Relaxed crystal structures

LiBiTeSe (R3m), relaxed in r2SCAN+rVV10:
{"group": "R3m", "cell": {"a": 4.228, "c": 20.608}, "sites": [["Li", "3a", 0, 0, 0], ["Bi", "3a", 0, 0, 0.5208], ["Se", "3a", 0, 0, 0.2725], ["Te", "3a", 0, 0, 0.7633]]}

NaLiBi2Te2Se2 (R-3m), relaxed in r2SCAN+rVV10:
{"group": "R-3m", "cell": {"a": 4.274, "c": 42.399}, "sites": [["Li", "3a", 0, 0, 0], ["Na", "3b", 0, 0, 0.5], ["Se", "6c", 0, 0, 0.3688], ["Bi", "6c", 0, 0, 0.7411], ["Te", "6c", 0, 0, 0.119]]}

NaBiTeS (R3m), relaxed in r2SCAN+rVV10:
{"group": "R3m", "cell": {"a": 4.234, "c": 21.394}, "sites": [["Na", "3a", 0, 0, 0], ["Bi", "3a", 0, 0, 0.5224], ["S", "3a", 0, 0, 0.2618], ["Te", "3a", 0, 0, 0.768]]}

KNaBi2Te4 (R-3m), relaxed in r2SCAN+rVV10:
{"group": "R-3m", "cell": {"a": 4.493, "c": 47.079}, "sites": [["Na", "3a", 0, 0, 0], ["K", "3b", 0, 0, 0.5], ["Te", "6c", 0, 0, 0.3744], ["Bi", "6c", 0, 0, 0.7458], ["Te", "6c", 0, 0, 0.1169]]}

NaBiTe2 (C2/c), relaxed in r2SCAN+rVV10:
{"group": "C2/c", "cell": {"a": 8.874, "b": 9.104, "c": 7.799, "beta": 124.07}, "sites": [["Na", "4e", 0, 0.1308, 0.25], ["Bi", "4e", 0, 0.5928, 0.25], ["Te", "8f", 0.2456, 0.3807, 0.2363]]}
